Relaxed surfaces of BiPdO4 (Cmmm)

Miller indices refer to the conventional cell with roughly a = 6.6 Å, b = 6.8 Å, c = 3.4 Å. A slab's termination, or an adsorbate's site, needn't be the most stable one. Unless it was free, the lattice is the bulk crystal's, which may come from another functional.

A (100) slab (5 Bi, 20 O and 5 Pd atoms), relaxed in r2SCAN:
30
Lattice="3.3681 0 0 0 6.7023 0 0 0 30.2725" pbc="T T F"
O 0 0 7.259
Pd 1.684 0 8.422
O 1.684 1.968 8.395
O 1.684 4.735 8.395
Bi 0 3.351 8.498
O 0 0 9.642
O 0 3.351 10.593
Bi 0 0 11.774
O 1.684 1.363 11.785
Pd 1.684 3.351 11.802
O 1.684 5.339 11.785
O 0 3.351 12.994
O 0 0 13.926
Pd 1.684 0 15.136
O 1.684 1.985 15.136
Bi 0 3.351 15.136
O 1.684 4.717 15.136
O 0 0 16.347
O 0 3.351 17.278
Bi 0 0 18.498
O 1.684 1.363 18.488
Pd 1.684 3.351 18.47
O 1.684 5.339 18.488
O 0 3.351 19.679
O 0 0 20.63
Bi 0 3.351 21.775
Pd 1.684 0 21.851
O 1.684 1.968 21.877
O 1.684 4.735 21.877
O 0 0 23.014

A (010) slab (5 Bi, 20 O and 5 Pd atoms), relaxed in r2SCAN:
30
Lattice="3.3681 0 0 0 6.7027 0 0 0 30.5978" pbc="T T F"
O 1.684 0 7.286
O 0 2.155 8.398
O 0 4.548 8.398
Bi 0 0 8.523
Pd 1.684 3.351 8.518
O 1.684 0 9.947
O 1.684 3.351 10.582
Pd 1.684 0 11.927
O 0 1.197 11.922
O 0 5.506 11.922
Bi 0 3.351 11.953
O 1.684 3.351 13.321
O 1.684 0 13.927
Bi 0 0 15.299
O 0 2.145 15.299
Pd 1.684 3.351 15.299
O 0 4.557 15.299
O 1.684 0 16.671
O 1.684 3.351 17.276
Bi 0 3.351 18.644
Pd 1.684 0 18.671
O 0 1.197 18.675
O 0 5.506 18.675
O 1.684 3.351 20.016
O 1.684 0 20.651
Bi 0 0 22.075
Pd 1.684 3.351 22.079
O 0 2.155 22.2
O 0 4.548 22.2
O 1.684 0 23.312

A (310) slab (10 Bi, 40 O and 10 Pd atoms), relaxed in r2SCAN with the first 22 atoms held:
60
Lattice="6.7361 0 0 0 10.5973 0 0 0 25.2218" pbc="T T F"
O 1.684 9.301 11.119
O 5.052 9.301 11.119
O 0 3.56 11.469
O 3.368 3.56 11.469
Bi 0 0 11.551
Bi 3.368 0 11.551
O 0 7.037 11.633
O 3.368 7.037 11.633
O 1.684 1.296 11.983
O 5.052 1.296 11.983
Pd 1.684 3.179 12.611
Pd 5.052 3.179 12.611
O 1.684 5.062 13.239
O 5.052 5.062 13.239
O 0 9.918 13.589
O 3.368 9.918 13.589
Bi 0 6.358 13.671
Bi 3.368 6.358 13.671
O 0 2.799 13.753
O 3.368 2.799 13.753
O 1.684 7.655 14.103
O 5.052 7.655 14.103
O 3.368 0.854 7.26
O 0 1.246 7.309
Bi 3.368 9.041 7.465
O 1.606 9.733 8.306
O 5.13 9.733 8.306
Pd 1.652 1.038 8.449
Pd 5.084 1.038 8.449
O 1.721 3.067 8.65
O 5.015 3.067 8.65
O 3.368 7.752 9.288
O 0 7.835 9.39
Bi 0 4.11 9.451
Bi 3.368 4.255 9.489
O 3.368 0.998 9.662
O 0 1.127 9.681
O 1.617 5.576 9.757
O 5.119 5.576 9.757
Pd 1.638 7.41 10.466
Pd 5.098 7.41 10.466
Pd 1.73 9.546 14.756
Pd 5.006 9.546 14.756
O 1.751 0.782 15.465
O 4.986 0.782 15.465
O 3.368 5.231 15.541
O 0 5.361 15.56
Bi 0 2.103 15.733
Bi 3.368 2.248 15.771
O 3.368 9.12 15.832
O 0 9.204 15.934
O 1.647 3.291 16.572
O 5.089 3.291 16.572
Pd 1.716 5.32 16.773
Pd 5.02 5.32 16.773
O 1.762 7.223 16.916
O 4.974 7.223 16.916
Bi 0 7.915 17.757
O 3.368 5.112 17.913
O 0 5.504 17.962

A (201) slab (10 Bi, 40 O and 10 Pd atoms), relaxed in r2SCAN:
60
Lattice="5.8142 0 0 1.9117 10.9541 0 0 0 26.3382" pbc="T T F"
O 2.72 1.851 6.708
Pd 2.425 3.603 7.058
O 3.587 4.964 7.067
O 0.685 3.628 7.732
O 4.177 9.39 7.832
Bi 1.595 0.519 8.218
Bi 5.143 6.113 8.377
O 6.233 7.907 9.317
O 1.506 5.367 9.377
O 5.404 10.867 9.389
O 2.363 2.365 9.464
O 5.614 1.822 9.625
O 3.692 7.306 9.578
Pd 0.734 3.544 9.711
Pd 4.592 9.082 9.692
O 4.841 4.615 9.937
O 2.928 10.1 10.048
Bi 1.884 6.982 10.637
Bi 3.894 1.479 10.723
O 6.405 3.678 11.712
O 4.545 9.173 11.742
O 5.926 6.506 11.904
O 2.135 0.972 12.009
O 3.658 3.221 12.002
Pd 4.769 4.875 11.978
O 1.732 8.665 12.002
Pd 2.877 10.305 12.041
O 3.077 5.981 12.203
O 5.077 0.45 12.297
Bi 1.912 2.755 13.143
Bi 5.775 8.232 13.143
O 4.562 5.06 13.99
O 2.659 10.484 14.083
Pd 2.859 6.159 14.246
Pd 4.869 0.636 14.308
O 5.981 2.289 14.284
O 1.69 4.538 14.278
O 4.005 7.799 14.284
O 5.624 9.959 14.382
O 7.005 7.291 14.545
O 3.234 1.832 14.574
Bi 5.745 4.032 15.563
Bi 3.852 9.482 15.65
O 2.808 6.365 16.238
O 4.798 0.896 16.35
Pd 3.09 1.967 16.575
Pd 6.959 7.383 16.595
O 4.025 3.689 16.661
O 2.044 9.159 16.709
O 1.462 3.146 16.822
O 2.319 0.144 16.909
O 6.146 5.598 16.897
O 5.318 8.557 16.969
Bi 6.407 10.352 17.909
Bi 2.229 4.992 18.068
O 1.559 7.074 18.455
O 3.139 1.883 18.554
O 0.237 0.547 19.22
Pd 1.399 1.907 19.228
O 1.105 3.659 19.579
